Relaxed structures: Al0.5Ga0.5Sb/Al0.8125Ga0.1875Sb on InAs0.9375Sb0.0625(001)

Each layer is strained to the substrate's lattice, and an alloy is one quasirandom cell.

A superlattice of the two layers (Al31Ga17Sb48), relaxed in r2SCAN:
96
Lattice="8.6465 0 0 0 8.6465 0 0 0 37.0791" pbc="T T T"
Ga 4.328 4.328 0.757
Ga 8.642 4.328 0.755
Ga 4.328 8.642 0.758
Al 8.642 8.642 0.759
Sb 2.162 4.325 2.285
Sb 6.485 4.327 2.295
Sb 2.171 8.644 2.296
Sb 6.475 8.64 2.307
Al 2.167 2.166 3.84
Al 6.48 2.165 3.848
Al 2.166 6.48 3.839
Ga 6.477 6.478 3.838
Sb 0.001 2.161 5.389
Sb 4.322 2.171 5.402
Sb 4.332 6.475 5.39
Sb 8.636 6.486 5.376
Ga 4.328 4.328 6.941
Al 8.642 4.328 6.932
Al 4.328 8.642 6.941
Al 8.642 8.641 6.937
Sb 6.485 0 8.495
Sb 2.169 4.332 8.472
Sb 6.477 4.323 8.483
Sb 2.161 8.635 8.483
Al 2.164 2.165 10.019
Ga 6.478 2.167 10.023
Ga 2.167 6.478 10.02
Ga 6.48 6.479 10.022
Sb 0 6.475 11.545
Sb 4.331 2.162 11.566
Sb 8.636 2.171 11.555
Sb 4.323 6.484 11.557
Ga 4.327 4.327 13.091
Ga 8.642 4.327 13.089
Ga 4.328 8.643 13.092
Al 8.642 8.643 13.091
Sb 2.171 0.001 14.628
Sb 2.161 4.322 14.618
Sb 6.485 4.331 14.628
Sb 6.475 8.636 14.639
Al 2.166 2.166 16.174
Al 6.48 2.165 16.176
Al 2.165 6.481 16.168
Ga 6.478 6.478 16.173
Sb 4.325 2.171 17.732
Sb 8.645 2.161 17.72
Sb 4.328 6.476 17.72
Sb 8.639 6.486 17.708
Ga 4.328 4.329 19.269
Al 8.643 4.329 19.261
Al 4.328 8.642 19.269
Al 8.642 8.642 19.268
Sb 2.167 4.326 20.802
Sb 6.48 4.329 20.814
Sb 2.164 8.645 20.813
Sb 6.483 8.639 20.826
Al 2.166 2.167 22.358
Al 6.481 2.166 22.365
Al 2.165 6.481 22.359
Ga 6.479 6.479 22.363
Sb 0.002 2.164 23.906
Sb 4.323 2.168 23.917
Sb 4.329 6.48 23.911
Sb 8.64 6.484 23.9
Al 4.327 0 25.46
Al 8.645 -0.001 25.456
Ga 4.326 4.326 25.453
Al 8.645 4.325 25.453
Sb 6.484 0.001 27.012
Sb 2.169 4.326 26.997
Sb 6.478 4.324 27
Sb 2.164 8.645 27.009
Al 2.167 2.167 28.557
Al 6.481 2.167 28.558
Al 2.167 6.481 28.557
Al 6.481 6.481 28.557
Sb 4.326 2.168 30.117
Sb 8.645 2.164 30.106
Sb 0.001 6.484 30.102
Sb 4.324 6.48 30.114
Al 0 4.327 31.655
Ga 4.327 4.326 31.658
Al 4.326 8.644 31.663
Al 8.645 8.645 31.657
Sb 2.162 0.002 33.208
Sb 2.171 4.322 33.197
Sb 6.478 4.329 33.204
Sb 6.486 8.639 33.215
Al 2.165 6.481 34.749
Al 2.166 2.166 34.757
Al 6.481 2.165 34.756
Ga 6.479 6.478 34.754
Sb 4.326 2.163 36.31
Sb 8.644 2.169 36.3
Sb 4.329 6.484 36.298
Sb 8.64 6.477 36.288
